Computed properties of SrCaCuN (Cmcm)

This crystal was modelled from SrCaAuN (Cmcm; itself a constructed crystal) by replacing Au by Cu.

The geometry is from r2SCAN (500 eV cutoff) under symmetry constraints. Values from PBEsol and the machine-learned potential SevenNet-l3i5 follow a separate relaxation.

Computing times, on virtual CPUs of a shared AMD EPYC server
Method | k-points | One run
r2SCAN | 10×8×10 | 2.5 min on 1 CPU
PBEsol | 10×8×10 | 82 s on 1 CPU
HSE06 | 6×5×6 | 46 s on 4 CPUs
HISS+SOC | 6×5×6 | 1.8 min on 16 CPUs
SevenNet-l3i5 | n/a | under 1 s on 1 CPU
One run is the wall time to compute the 8-atom cell from scratch, at fixed geometry with those k-points, plus any analysis of its bands, orbitals and charges, which differs between methods.

Method | Formation energy (eV/atom) | Volume per atom (Å³) | Bulk modulus (GPa)
r2SCAN | −0.500 | 21.37 | n/a
PBEsol | −0.448 | 20.64 | n/a
SevenNet-l3i5 | −0.453 | 22.04 | 42

It has no band gap in r2SCAN.

At 0 K, SevenNet-l3i5 finds a vibration that is very soft or unstable.

The crystal is orthorhombic (Cmcm). Its primitive cell in extended XYZ format, in Å:
8
Lattice="3.744 0 0 0 0 4.7228 1.872 -9.6673 0" pbc="T T T"
N 3.744 -5.89 3.542
N 1.872 -3.778 1.181
Ca 1.872 -4.295 3.542
Ca 3.744 -5.372 1.181
Sr 1.872 -7.671 3.542
Sr 3.744 -1.996 1.181
Cu 1.872 -0.466 3.542
Cu 3.744 -9.201 1.181

Ca has 4 N at 2.42 to 2.46 Å.